Relaxed point defects in IrSbS (P213)

Each is one defect in a periodic cell, named by the atoms that it adds and removes. Nearby atoms may have rearranged, and its site needn't be the most stable one. Unless it was free, the lattice is the bulk crystal's, which may come from another functional.

One interstitial Ir atom (Ir17S16Sb16, charge +1), loosely relaxed in r2SCAN+rVV10:
49
Lattice="6.0529 -6.0529 -6.0529 6.0529 6.0529 -6.0529 6.0529 -6.0529 6.0529" pbc="T T T"
Sb 9.928 -2.211 -8.529
S 11.431 0.655 -8.336
Sb 8.346 0.797 -6.858
S 12.823 -2.301 -6.8
Ir 9.185 -2.651 -6.193
Ir 12.057 -0.069 -6.142
Ir 14.961 -2.967 -5.995
S 9.875 -0.613 -5.464
Sb 11.335 -3.739 -5.354
S 9.792 -6.752 -5.311
Ir 7.196 -3.663 -5.228
Sb 6.855 -6.856 -3.77
Sb 12.843 -6.774 -3.819
Sb 6.818 -0.864 -3.848
S 8.399 2.279 -3.759
S 14.324 -3.684 -3.716
S 8.326 -3.944 -3.354
Ir 15.239 -5.893 -3.218
Ir 9.155 0.045 -3.172
Ir 3.111 0.09 -3.109
Ir 9.207 -6.054 -3.013
Ir 12.152 -3.103 -2.968
Ir 6.175 2.914 -3.007
Ir 6.087 -3.158 -2.811
S 5.372 0.682 -2.374
Sb 9.854 -8.41 -2.272
S 11.412 -5.347 -2.332
Sb 3.733 -2.252 -2.269
Sb 9.83 -2.267 -2.28
S 12.933 -8.233 -0.903
Sb 2.299 0.69 -0.758
Sb 8.267 0.732 -0.837
Sb 8.388 -5.35 -0.674
S 6.733 -2.303 -0.686
S 12.806 -2.328 -0.731
Ir 12.051 -6.134 -0.138
Ir 12.044 -0.168 -0.069
Ir 5.949 -0.075 -0.115
Ir 9.023 -2.953 0.083
Ir 2.952 -2.931 0.075
S 9.736 -0.745 0.619
S 9.814 -6.816 0.722
Sb 5.313 -3.77 0.742
Sb 11.382 -3.803 0.715
Sb 10.867 -10.18 1.023
Sb 6.787 -6.778 2.287
S 8.388 -3.726 2.304
Ir 6.158 -3.097 3.067
S 5.353 -5.33 3.738

One interstitial Ir atom (Ir17S16Sb16, charge +3), loosely relaxed in r2SCAN+rVV10:
49
Lattice="6.0529 -6.0529 -6.0529 6.0529 6.0529 -6.0529 6.0529 -6.0529 6.0529" pbc="T T T"
Sb 12.882 -0.819 -9.836
Sb 9.89 -2.211 -8.493
S 6.886 -2.268 -6.864
S 12.799 -2.289 -6.807
Sb 8.352 0.768 -6.845
Ir 12.055 -0.073 -6.15
Ir 9.174 -2.71 -6.125
Ir 14.937 -2.933 -6.011
S 9.877 -0.642 -5.44
Ir 7.146 -3.902 -5.257
Sb 11.374 -3.747 -5.321
Sb 12.847 -6.767 -3.803
Sb 6.808 -0.789 -3.79
S 8.384 2.301 -3.766
S 14.311 -3.674 -3.706
S 8.426 -3.769 -3.433
Ir 15.266 -5.866 -3.224
Ir 9.162 0.085 -3.16
Ir 9.169 -5.979 -3.101
Ir 6.148 2.908 -2.989
Ir 12.207 -9.141 -2.944
Ir 6.143 -3.132 -2.852
Ir 12.166 -3.095 -2.94
S 5.364 0.694 -2.362
Sb 9.828 -8.359 -2.285
S 5.404 -5.394 -2.287
S 11.407 -5.343 -2.333
Sb 3.754 -2.267 -2.281
Sb 9.894 -2.183 -2.216
Sb 2.33 0.597 -0.83
Sb 8.262 0.757 -0.835
Sb 8.37 -5.319 -0.717
S 12.802 -2.352 -0.714
S 6.737 -2.298 -0.696
Ir 12.05 -6.204 -0.108
Ir 12.049 -0.175 -0.112
Ir 5.956 -0.082 -0.109
Ir 2.955 -2.937 0.074
Ir 9.017 -2.944 0.092
S 9.732 -0.732 0.619
S 9.798 -6.801 0.679
Sb 5.32 -3.767 0.747
Sb 11.368 -3.828 0.721
S 3.762 -0.738 0.704
Sb 10.776 -10.198 1.086
Sb 6.798 -6.78 2.266
S 8.379 -3.726 2.31
Ir 9.185 -5.976 2.895
S 5.359 -5.317 3.71

One interstitial Ir atom (Ir17S16Sb16, charge -1), loosely relaxed in r2SCAN+rVV10:
49
Lattice="6.0529 -6.0529 -6.0529 6.0529 6.0529 -6.0529 6.0529 -6.0529 6.0529" pbc="T T T"
Sb 12.816 -0.732 -9.785
Ir 12.166 -3.085 -8.964
S 11.359 0.714 -8.343
Sb 9.803 -2.294 -8.212
Sb 8.071 1.178 -7.048
Sb 8.359 -5.277 -6.758
S 12.838 -2.312 -6.74
S 6.723 3.828 -6.685
Ir 8.052 -1.095 -6.27
Ir 12.037 -0.104 -6.113
Ir 15.039 -2.954 -5.961
Ir 9.322 -3.18 -5.801
S 9.807 -6.76 -5.317
S 15.834 -6.767 -5.323
Sb 5.266 -3.793 -5.254
Sb 11.582 -3.9 -5.236
S 10.006 -0.904 -5.173
Sb 5.255 2.359 -5.235
Sb 6.849 -0.78 -3.902
Sb 12.838 -6.843 -3.775
S 8.352 2.278 -3.755
S 8.407 -3.771 -3.685
S 14.465 -3.697 -3.734
Ir 9.123 -5.971 -3.081
Ir 15.178 -5.949 -3.114
Ir 3.086 0.118 -3.081
Ir 9.194 0.058 -3.06
Ir 6.127 -3.1 -2.947
Ir 12.241 -3.124 -2.876
S 11.321 -5.338 -2.365
Sb 9.74 -8.357 -2.307
Sb 3.807 -2.202 -2.273
S 5.362 0.715 -2.305
S 11.405 0.699 -2.306
Sb 9.832 -2.302 -2.235
S 12.384 -8.346 -0.839
Sb 8.304 -5.281 -0.727
S 6.748 -2.348 -0.721
Sb 8.362 0.729 -0.74
Ir 11.754 -5.997 -0.101
Ir 6.051 -0.148 -0.085
Ir 12.037 -0.054 -0.054
Ir 8.983 -2.926 0.114
Ir 2.97 -2.85 0.088
S 9.701 -6.728 0.733
Sb 5.281 -3.805 0.704
Sb 6.815 -6.798 2.322
S 8.35 -3.712 2.376
Ir 6.042 -3.148 3.063

One interstitial Ir atom (Ir17S16Sb16, charge -3), loosely relaxed in r2SCAN+rVV10:
49
Lattice="6.0529 -6.0529 -6.0529 6.0529 6.0529 -6.0529 6.0529 -6.0529 6.0529" pbc="T T T"
Sb 9.94 -2.227 -8.557
S 11.401 0.681 -8.289
Sb 8.382 -5.202 -6.814
S 12.806 -2.303 -6.807
Sb 8.363 0.755 -6.848
Ir 9.23 -2.816 -6.298
Ir 12.052 -0.093 -6.118
Ir 14.997 -2.93 -6.042
Ir 8.997 3.106 -5.983
S 9.769 -6.739 -5.356
Sb 11.339 -3.762 -5.36
S 9.833 -0.701 -5.408
Ir 7.084 -3.36 -5.089
Sb 6.858 -0.951 -3.889
Sb 6.833 -6.811 -3.801
Sb 12.86 -6.795 -3.818
Sb 12.841 -0.747 -3.761
S 8.406 2.277 -3.757
S 14.299 -3.698 -3.746
S 8.313 -3.898 -3.352
Ir 15.192 -5.956 -3.177
Ir 9.151 0.055 -3.153
Ir 9.196 -6.046 -3.056
Ir 12.146 -3.1 -2.956
Ir 6.192 2.932 -3.045
Ir 6.064 -3.118 -2.653
S 11.414 -5.347 -2.353
S 5.371 0.691 -2.384
Sb 9.86 -8.392 -2.287
Sb 3.717 -2.254 -2.275
Sb 9.832 -2.25 -2.265
S 12.975 -8.233 -0.937
Sb 8.304 0.737 -0.814
Sb 8.367 -5.363 -0.706
S 12.829 -2.329 -0.735
S 6.735 -2.314 -0.607
Ir 12.053 -6.113 -0.149
Ir 5.98 -0.074 -0.099
Ir 12.098 -0.13 -0.129
Ir 9.019 -2.981 0.066
S 9.769 -0.797 0.631
S 9.83 -6.828 0.682
Sb 11.39 -3.802 0.696
Sb 5.295 -3.793 0.758
Sb 10.846 -10.247 1.075
S 8.384 -3.75 2.27
Ir 9.147 -5.972 2.934
Ir 6.154 -3.108 3.066
S 5.363 -5.32 3.747

One interstitial Ir atom (Ir17S16Sb16, charge +2, atomic moments summing to 0.8 μB), loosely relaxed in r2SCAN+rVV10:
49
Lattice="6.0529 -6.0529 -6.0529 6.0529 6.0529 -6.0529 6.0529 -6.0529 6.0529" pbc="T T T"
Sb 12.902 -0.81 -9.826
Sb 9.903 -2.209 -8.526
S 11.44 0.654 -8.339
Sb 8.35 0.786 -6.854
S 12.809 -2.296 -6.797
Ir 9.191 -2.681 -6.171
Ir 12.054 -0.071 -6.146
Ir 14.948 -2.956 -6.003
S 9.873 -0.628 -5.457
S 9.804 -6.774 -5.322
Ir 7.17 -3.761 -5.252
Sb 11.357 -3.747 -5.333
Sb 12.841 -6.77 -3.811
Sb 6.806 -0.818 -3.809
S 8.388 2.292 -3.765
S 14.318 -3.681 -3.712
S 8.368 -3.887 -3.38
Ir 15.245 -5.881 -3.22
Ir 9.156 0.065 -3.17
Ir 9.197 -6.034 -3.04
Ir 6.158 2.911 -2.992
Ir 12.16 -3.103 -2.949
Ir 6.112 -3.153 -2.834
S 5.365 0.688 -2.364
Sb 9.844 -8.396 -2.277
S 11.41 -5.349 -2.324
Sb 3.741 -2.259 -2.277
Sb 9.858 -2.228 -2.262
S 12.93 -8.267 -0.874
Sb 2.326 0.654 -0.786
Sb 8.265 0.74 -0.839
Sb 8.379 -5.339 -0.688
S 6.732 -2.302 -0.692
S 12.806 -2.329 -0.719
Ir 12.057 -6.16 -0.121
Ir 12.055 -0.155 -0.084
Ir 5.954 -0.079 -0.11
Ir 2.957 -2.935 0.073
Ir 9.021 -2.947 0.08
S 9.736 -0.736 0.618
S 9.808 -6.811 0.702
Sb 5.315 -3.771 0.743
Sb 11.376 -3.808 0.719
Sb 10.826 -10.184 1.049
Sb 6.791 -6.781 2.279
S 8.382 -3.726 2.298
Ir 9.173 -5.968 2.921
Ir 6.157 -3.093 3.08
S 5.357 -5.322 3.725

One interstitial Ir atom (Ir17S16Sb16, charge +4, atomic moments summing to 0.9 μB), loosely relaxed in r2SCAN+rVV10:
49
Lattice="6.0529 -6.0529 -6.0529 6.0529 6.0529 -6.0529 6.0529 -6.0529 6.0529" pbc="T T T"
Sb 12.882 -0.823 -9.824
Sb 9.882 -2.223 -8.505
S 6.879 -2.262 -6.88
S 12.8 -2.288 -6.805
Sb 8.348 0.769 -6.845
Ir 9.185 -2.708 -6.107
Ir 12.052 -0.075 -6.149
Ir 14.93 -2.932 -6.011
S 9.875 -0.632 -5.426
Ir 7.159 -3.89 -5.271
Sb 11.398 -3.748 -5.311
Sb 12.848 -6.768 -3.804
Sb 6.809 -0.785 -3.795
S 8.378 2.302 -3.772
S 14.313 -3.676 -3.7
S 8.435 -3.785 -3.436
Ir 15.268 -5.871 -3.223
Ir 9.163 0.09 -3.162
Ir 9.174 -5.983 -3.106
Ir 6.146 2.899 -2.985
Ir 12.212 -9.143 -2.937
Ir 6.147 -3.144 -2.874
Ir 12.171 -3.098 -2.929
S 5.366 0.684 -2.362
Sb 9.817 -8.363 -2.288
S 5.402 -5.397 -2.28
S 11.406 -5.346 -2.331
Sb 3.755 -2.272 -2.279
Sb 9.896 -2.179 -2.219
Sb 2.35 0.595 -0.828
Sb 8.265 0.754 -0.839
Sb 8.369 -5.319 -0.721
S 6.734 -2.297 -0.711
S 12.797 -2.338 -0.704
Ir 12.043 -6.203 -0.111
Ir 5.955 -0.087 -0.112
Ir 12.044 -0.143 -0.09
Ir 2.95 -2.931 0.075
Ir 9.013 -2.944 0.087
S 9.729 -0.735 0.62
S 9.797 -6.8 0.677
Sb 5.317 -3.764 0.747
Sb 11.363 -3.824 0.72
S 3.767 -0.74 0.708
Sb 10.768 -10.183 1.088
Sb 6.794 -6.785 2.271
S 8.37 -3.734 2.296
Ir 9.188 -5.977 2.889
S 5.355 -5.312 3.714

One interstitial Ir atom (Ir17S16Sb16, charge -2, atomic moments summing to 0.8 μB), loosely relaxed in r2SCAN+rVV10:
49
Lattice="6.0529 -6.0529 -6.0529 6.0529 6.0529 -6.0529 6.0529 -6.0529 6.0529" pbc="T T T"
Sb 9.944 -2.236 -8.565
S 11.402 0.658 -8.306
Sb 8.374 -5.211 -6.812
S 12.815 -2.306 -6.809
Sb 8.369 0.757 -6.84
Ir 9.236 -2.82 -6.303
Ir 12.044 -0.094 -6.125
Ir 14.977 -2.95 -6.019
S 9.766 -6.741 -5.354
Sb 11.342 -3.768 -5.365
S 9.829 -0.705 -5.407
Ir 7.107 -3.309 -5.075
Sb 6.848 -0.935 -3.874
Sb 6.838 -6.825 -3.797
Sb 12.849 -6.795 -3.82
Sb 12.844 -0.744 -3.766
S 8.408 2.274 -3.753
S 14.317 -3.705 -3.734
S 8.328 -3.897 -3.347
Ir 15.205 -5.948 -3.189
Ir 9.154 0.053 -3.149
Ir 9.194 -6.045 -3.05
Ir 12.151 -3.105 -2.969
Ir 6.195 2.924 -3.043
Ir 6.038 -3.142 -2.666
S 11.415 -5.351 -2.352
S 5.365 0.692 -2.379
Sb 9.852 -8.395 -2.278
Sb 9.834 -2.257 -2.268
Sb 3.709 -2.249 -2.266
S 12.991 -8.223 -0.945
Sb 8.289 0.732 -0.817
Sb 8.369 -5.361 -0.697
S 12.832 -2.329 -0.738
S 6.734 -2.317 -0.622
Ir 12.059 -6.113 -0.151
Ir 5.971 -0.082 -0.101
Ir 12.061 -0.132 -0.11
Ir 9.024 -2.97 0.072
Ir 2.944 -2.945 0.075
S 9.759 -0.773 0.631
S 9.829 -6.824 0.691
Sb 11.392 -3.802 0.697
Sb 5.296 -3.792 0.754
Sb 10.889 -10.197 1.03
S 8.379 -3.751 2.27
Ir 9.146 -5.969 2.936
Ir 6.149 -3.112 3.073
S 5.361 -5.331 3.74

One interstitial Sb atom (Ir16S16Sb17, charge +1), loosely relaxed in r2SCAN+rVV10:
49
Lattice="6.0529 -6.0529 -6.0529 6.0529 6.0529 -6.0529 6.0529 -6.0529 6.0529" pbc="T T T"
Sb 12.861 -0.832 -9.815
Sb 9.775 -2.385 -8.536
Sb 8.156 0.859 -6.928
S 12.838 -2.375 -6.752
Sb 14.335 -5.331 -6.652
S 6.746 3.696 -6.709
S 9.929 -0.752 -6.367
Ir 12.127 -0.117 -6.239
Ir 9.004 -2.958 -6.079
Ir 15.048 -2.994 -5.904
Ir 8.981 3.066 -5.933
Sb 5.291 -3.825 -5.279
Sb 11.373 -3.844 -5.287
Sb 5.311 2.208 -5.263
S 9.711 -1.362 -4.465
Sb 12.805 -0.811 -3.789
Sb 12.804 -6.889 -3.747
Sb 8.343 -3.84 -3.669
S 14.4 -3.773 -3.714
Sb 6.713 -0.766 -3.685
S 8.337 2.236 -3.675
Ir 15.154 -6.005 -3.164
Ir 9.19 -6.132 -3.07
Ir 12.197 -3.17 -2.891
Ir 6.033 -3.119 -2.909
Ir 9.045 0.082 -2.913
Ir 6.112 2.883 -2.923
S 5.376 -5.346 -2.393
S 11.387 -5.429 -2.297
S 5.279 0.673 -2.267
S 11.373 0.655 -2.283
Sb 9.801 -8.46 -2.226
Sb 3.699 -2.305 -2.24
Sb 9.896 -2.305 -2.02
S 12.778 -8.427 -0.706
Sb 8.434 -5.374 -0.704
S 6.721 -2.373 -0.66
Sb 2.259 0.683 -0.739
Ir 12.023 -0.13 -0.056
Ir 12.022 -6.198 -0.039
Ir 5.937 -0.152 -0.028
Ir 8.997 -3.027 0.2
Sb 5.292 -3.863 0.748
S 3.712 -0.789 0.74
S 9.791 -6.846 0.77
S 9.776 -0.759 0.752
S 8.274 -3.871 2.322
Ir 9.097 -6.029 2.968
Ir 6.091 -3.204 3.129

One interstitial Sb atom (Ir16S16Sb17, charge +3), loosely relaxed in r2SCAN+rVV10:
49
Lattice="6.0529 -6.0529 -6.0529 6.0529 6.0529 -6.0529 6.0529 -6.0529 6.0529" pbc="T T T"
Sb 13.4 -1.442 -10.512
Sb 9.854 -2.238 -8.354
S 10.662 1.251 -7.842
Sb 14.431 -5.306 -6.768
Sb 8.355 -5.234 -6.838
S 12.83 -2.3 -6.777
S 6.766 -2.31 -6.736
Sb 8.221 0.745 -6.728
Ir 12.017 -0.029 -6.127
Ir 9.029 -2.897 -5.988
S 9.895 -6.693 -5.411
Sb 11.377 -3.754 -5.359
S 15.875 -6.741 -5.315
Sb 5.321 -3.778 -5.317
S 9.775 -0.695 -5.324
Sb 12.83 -6.798 -3.779
S 8.434 -3.677 -3.766
Sb 6.805 -0.733 -3.752
S 14.395 -3.706 -3.74
S 8.455 2.193 -3.661
Ir 9.204 -5.963 -3.103
Ir 15.137 -5.929 -3.078
Ir 9.189 0.062 -3.08
Ir 12.17 -3.123 -3
Ir 6.15 2.881 -2.961
Ir 12.196 -9.139 -2.905
Ir 6.108 -3.084 -2.917
Sb 6.505 -5.706 -2.78
S 11.402 -5.335 -2.325
Sb 9.833 -2.276 -2.253
Sb 3.713 -2.171 -2.289
S 5.343 0.731 -2.315
Sb 9.851 -8.332 -2.24
S 12.745 -2.372 -0.851
S 6.775 -2.282 -0.674
Sb 8.437 -5.279 -0.629
Ir 12.064 -0.072 -0.159
Ir 11.989 -6.166 -0.052
Ir 6.012 -0.062 -0.098
Ir 9.013 -8.99 0.099
Ir 2.952 -2.929 0.097
Ir 9.022 -2.912 0.114
S 9.798 -6.793 0.735
Sb 11.328 -3.821 0.747
Sb 5.341 -3.713 0.825
Sb 6.797 -6.791 2.279
S 8.382 -3.688 2.35
Ir 9.147 -5.914 2.924
S 5.357 -5.325 3.725

One interstitial Sb atom (Ir16S16Sb17, charge +5), loosely relaxed in r2SCAN+rVV10:
49
Lattice="6.0529 -6.0529 -6.0529 6.0529 6.0529 -6.0529 6.0529 -6.0529 6.0529" pbc="T T T"
Ir 9.182 0.093 -9.164
Ir 12.222 -3.079 -8.96
Sb 9.844 -2.257 -8.35
S 12.853 -2.298 -6.759
Sb 8.387 0.777 -6.824
Sb 8.365 -5.312 -6.709
S 6.785 3.731 -6.723
Ir 12.12 -0.054 -6.185
Ir 15.054 -2.992 -5.999
Ir 9.034 -2.906 -5.934
Ir 9.019 3.084 -5.9
S 10.002 -0.638 -5.47
S 9.847 -6.781 -5.312
S 15.887 -6.774 -5.323
Sb 11.425 -3.753 -5.27
Sb 5.351 2.309 -5.282
Sb 7.747 -1.346 -4.339
Sb 6.848 -6.797 -3.765
S 14.431 -3.792 -3.777
Sb 12.802 -0.767 -3.791
Sb 12.891 -6.826 -3.748
Sb 5.298 -0.652 -3.688
S 8.405 2.277 -3.705
S 8.493 -3.825 -3.644
Ir 9.214 -5.988 -3.097
Ir 9.334 0.094 -3.066
Ir 6.092 -3.036 -2.983
Ir 12.231 -3.127 -2.911
Sb 9.839 -8.375 -2.305
S 11.467 -5.351 -2.296
S 5.388 -5.298 -2.346
Sb 3.567 -2.367 -2.209
Sb 9.95 -2.272 -2.179
S 5.374 0.979 -2.001
S 12.79 -8.434 -0.78
Sb 8.351 -5.211 -0.805
S 6.779 -2.273 -0.705
Sb 8.395 0.695 -0.745
Ir 12.074 -6.165 -0.08
Ir 12.077 -0.108 -0.063
Ir 6.025 -0.084 -0.035
Ir 9.043 -2.934 0.114
S 9.633 -6.855 0.521
Sb 11.346 -9.891 0.713
Sb 5.362 -3.758 0.727
S 8.369 -3.737 2.337
Ir 9.037 -5.928 2.994
Ir 6.167 -3.129 3.101
S 5.414 -5.326 3.766

One interstitial Sb atom (Ir16S16Sb17, charge -1), loosely relaxed in r2SCAN+rVV10:
49
Lattice="6.0529 -6.0529 -6.0529 6.0529 6.0529 -6.0529 6.0529 -6.0529 6.0529" pbc="T T T"
Sb 9.957 -2.239 -8.563
S 11.38 0.652 -8.318
S 12.864 -2.362 -6.773
Sb 8.361 0.744 -6.832
S 6.801 3.727 -6.748
Ir 9.149 -2.848 -6.316
Ir 12.056 -0.135 -6.129
Ir 15.104 -3.008 -5.968
Ir 8.983 3.098 -5.949
S 9.833 -0.707 -5.427
S 9.789 -6.76 -5.338
Sb 11.341 -3.766 -5.344
Sb 5.372 2.232 -5.326
Sb 5.279 -3.885 -5.147
S 7.631 -3.001 -4.825
Sb 6.875 -6.835 -3.766
Sb 12.87 -6.815 -3.807
S 14.403 -3.762 -3.759
Sb 12.859 -0.758 -3.771
Sb 6.778 -0.826 -3.731
S 8.401 2.252 -3.738
Ir 15.219 -5.961 -3.171
Ir 9.149 0.087 -3.117
Ir 9.259 -6.156 -3.028
Ir 12.221 -3.115 -2.97
Ir 6.206 2.921 -3.019
Sb 8.337 -3.886 -2.878
Ir 5.901 -3.128 -2.643
Sb 9.869 -8.478 -2.274
S 11.446 -5.382 -2.334
S 5.329 0.734 -2.317
Sb 3.618 -2.255 -2.246
Sb 10.045 -2.076 -2.122
S 12.829 -8.263 -1.011
Sb 8.329 0.722 -0.757
Sb 2.32 0.785 -0.786
Sb 8.415 -5.467 -0.575
S 6.722 -2.307 -0.582
Ir 12.068 -6.152 -0.115
Ir 5.973 -0.079 -0.068
Ir 12.081 -0.094 -0.066
Ir 9.077 -2.983 0.143
Sb 5.288 -3.829 0.733
S 9.82 -0.72 0.701
S 9.891 -6.878 0.766
S 8.405 -3.76 2.285
Ir 9.14 -5.98 2.945
Ir 6.157 -3.143 3.019
S 5.383 -5.331 3.728

One interstitial Sb atom (Ir16S16Sb17, charge +2, atomic moments summing to 0.8 μB), loosely relaxed in r2SCAN+rVV10:
49
Lattice="6.0529 -6.0529 -6.0529 6.0529 6.0529 -6.0529 6.0529 -6.0529 6.0529" pbc="T T T"
Sb 13.237 -1.303 -10.374
Sb 9.838 -2.257 -8.372
S 10.603 1.072 -7.871
Sb 14.416 -5.309 -6.776
Sb 8.359 -5.247 -6.835
S 6.762 -2.316 -6.755
S 12.824 -2.309 -6.781
Sb 8.212 0.764 -6.743
Ir 12.014 -0.065 -6.108
Ir 9.04 -2.894 -6
Sb 11.383 -3.755 -5.351
S 15.869 -6.746 -5.331
Sb 5.331 -3.776 -5.307
S 9.761 -0.689 -5.329
Sb 12.803 -6.828 -3.802
S 8.495 -3.645 -3.801
Sb 6.803 -0.686 -3.772
S 14.401 -3.727 -3.743
S 8.428 2.229 -3.686
Ir 9.259 -5.985 -3.103
Ir 15.095 -5.975 -3.112
Ir 9.177 0.081 -3.088
Ir 12.188 -3.123 -2.986
Ir 6.125 2.866 -2.961
Ir 12.186 -9.163 -2.929
Ir 6.158 -3 -2.945
Sb 6.659 -5.482 -2.626
Sb 9.848 -8.353 -2.251
S 11.42 -5.341 -2.331
Sb 9.856 -2.254 -2.257
Sb 3.746 -2.221 -2.275
S 5.33 0.718 -2.312
S 12.771 -2.352 -0.818
S 6.772 -2.277 -0.693
Sb 8.483 -5.288 -0.585
Ir 12.053 -0.062 -0.181
Ir 11.988 -6.162 -0.069
Ir 5.988 -0.067 -0.106
Ir 9.015 -9.003 0.095
Ir 2.933 -2.917 0.103
Ir 9.029 -2.905 0.103
Sb 11.341 -3.809 0.736
S 3.81 -0.664 0.651
S 9.822 -6.833 0.763
Sb 5.318 -3.732 0.791
Sb 6.806 -6.803 2.291
S 8.375 -3.713 2.336
Ir 9.156 -5.951 2.934
S 5.348 -5.33 3.708

One interstitial Sb atom (Ir16S16Sb17, charge +4, atomic moments summing to 0.8 μB), loosely relaxed in r2SCAN+rVV10:
49
Lattice="6.0529 -6.0529 -6.0529 6.0529 6.0529 -6.0529 6.0529 -6.0529 6.0529" pbc="T T T"
Ir 9.183 0.094 -9.165
Ir 12.224 -3.074 -8.965
Sb 9.85 -2.253 -8.353
S 12.856 -2.302 -6.754
Sb 8.382 0.766 -6.82
Sb 8.363 -5.312 -6.716
S 6.785 3.731 -6.722
Ir 12.118 -0.055 -6.186
Ir 15.062 -2.989 -5.997
Ir 9.062 -2.938 -5.974
Ir 9.017 3.076 -5.904
S 10.003 -0.643 -5.461
S 9.839 -6.787 -5.311
S 15.881 -6.77 -5.327
Sb 11.419 -3.759 -5.264
Sb 5.351 2.31 -5.284
Sb 7.757 -1.361 -4.333
Sb 6.852 -6.797 -3.764
Sb 12.894 -6.824 -3.754
S 14.432 -3.786 -3.775
Sb 12.808 -0.757 -3.788
Sb 5.335 -0.634 -3.668
S 8.405 2.273 -3.701
S 8.481 -3.848 -3.65
Ir 9.223 -5.994 -3.092
Ir 9.318 0.104 -3.061
Ir 6.069 -3.06 -2.958
Ir 12.229 -3.121 -2.913
Sb 9.844 -8.376 -2.303
S 5.384 -5.306 -2.342
S 11.468 -5.35 -2.304
Sb 3.577 -2.367 -2.21
Sb 9.938 -2.273 -2.188
S 5.318 1.004 -1.979
S 12.802 -8.419 -0.798
Sb 8.35 -5.216 -0.805
S 6.773 -2.279 -0.706
Sb 8.382 0.698 -0.744
Ir 12.059 -6.145 -0.1
Ir 12.076 -0.105 -0.061
Ir 6.019 -0.083 -0.031
Ir 9.044 -2.938 0.112
S 9.648 -6.843 0.528
Sb 11.362 -9.879 0.713
Sb 5.361 -3.763 0.731
S 8.373 -3.731 2.34
Ir 9.051 -5.926 2.992
Ir 6.163 -3.128 3.098
S 5.422 -5.324 3.764

One interstitial S atom (Ir16S17Sb16, charge +2), loosely relaxed in r2SCAN+rVV10:
49
Lattice="6.0529 -6.0529 -6.0529 6.0529 6.0529 -6.0529 6.0529 -6.0529 6.0529" pbc="T T T"
Sb 12.797 -0.865 -9.832
Sb 9.814 -2.301 -8.375
S 11.39 0.674 -8.385
Sb 14.371 -5.307 -6.765
Sb 8.336 0.739 -6.803
S 12.812 -2.342 -6.748
S 6.79 3.697 -6.741
Ir 12.061 -0.089 -6.168
Ir 15.049 -2.969 -5.958
Ir 9.015 -2.94 -6.018
S 9.864 -0.649 -5.402
S 15.827 -6.765 -5.318
Sb 11.362 -3.79 -5.294
Sb 5.321 2.243 -5.297
S 8.021 -4.473 -4.074
Sb 12.837 -6.829 -3.765
S 8.4 -2.511 -3.77
Sb 12.869 -0.773 -3.807
S 14.428 -3.769 -3.732
Sb 6.694 -0.584 -3.732
S 8.368 2.314 -3.738
Ir 9.176 -6.079 -3.088
Ir 15.199 -5.987 -3.104
Ir 9.164 0.16 -3.061
Ir 6.135 -3.106 -2.946
Ir 12.211 -3.131 -2.945
Ir 6.105 2.897 -2.926
Sb 9.837 -8.409 -2.256
S 11.406 -5.368 -2.319
Sb 3.75 -2.299 -2.286
S 5.271 0.744 -2.247
Sb 10.063 -2.09 -2.037
Sb 2.269 0.704 -0.802
S 12.798 -8.384 -0.73
Sb 8.373 -5.316 -0.745
S 6.772 -2.318 -0.69
Ir 12.033 -6.151 -0.09
Ir 5.965 -0.096 -0.063
Ir 12.016 -0.124 -0.103
Ir 2.97 -2.966 0.079
Ir 9.027 -2.965 0.117
Sb 11.336 -9.851 0.721
S 9.785 -6.788 0.696
Sb 5.334 -3.794 0.728
S 3.739 -0.761 0.687
S 8.367 -3.776 2.313
Ir 9.156 -5.992 2.928
Ir 6.135 -3.145 3.1
S 5.38 -5.344 3.708

One interstitial S atom (Ir16S17Sb16, charge +4), loosely relaxed in r2SCAN+rVV10:
49
Lattice="6.0529 -6.0529 -6.0529 6.0529 6.0529 -6.0529 6.0529 -6.0529 6.0529" pbc="T T T"
Sb 13.018 -1.057 -10.158
Sb 9.853 -2.281 -8.386
S 10.98 0.832 -8.079
Sb 14.386 -5.289 -6.812
S 12.837 -2.286 -6.765
Sb 8.316 0.759 -6.755
Ir 12.016 -0.101 -6.075
Ir 9.015 -2.913 -6.016
Sb 5.316 -3.771 -5.314
Sb 11.411 -3.752 -5.346
S 9.785 -0.704 -5.343
S 8.662 -3.662 -3.891
Sb 12.84 -6.814 -3.792
Sb 6.801 -0.706 -3.779
S 14.433 -3.746 -3.748
Sb 12.852 -0.768 -3.741
S 8.412 2.282 -3.714
Ir 15.24 -5.972 -3.153
Ir 9.221 -5.981 -3.12
Ir 9.17 0.077 -3.106
Ir 6.142 2.904 -2.956
Ir 12.184 -3.146 -2.946
Ir 6.046 -3.018 -2.909
S 7.075 -5.023 -2.753
Sb 9.844 -8.361 -2.26
S 11.427 -5.363 -2.309
Sb 3.687 -2.237 -2.262
S 5.341 0.72 -2.325
Sb 9.867 -2.232 -2.233
Sb 2.287 0.778 -0.791
S 12.814 -8.371 -0.73
S 12.787 -2.353 -0.733
S 6.738 -2.269 -0.684
Sb 8.392 -5.327 -0.582
Ir 12.021 -6.165 -0.098
Ir 5.979 -0.069 -0.088
Ir 12.036 -0.075 -0.136
Ir 9.011 -8.992 0.093
Ir 2.934 -2.924 0.109
Ir 9.006 -2.934 0.09
Sb 11.345 -3.815 0.733
S 3.748 -0.69 0.674
S 9.751 -0.719 0.686
S 9.854 -6.831 0.752
Sb 5.309 -3.758 0.768
S 8.366 -3.734 2.32
Ir 9.162 -5.957 2.927
Ir 6.147 -3.112 3.109
S 5.344 -5.325 3.715
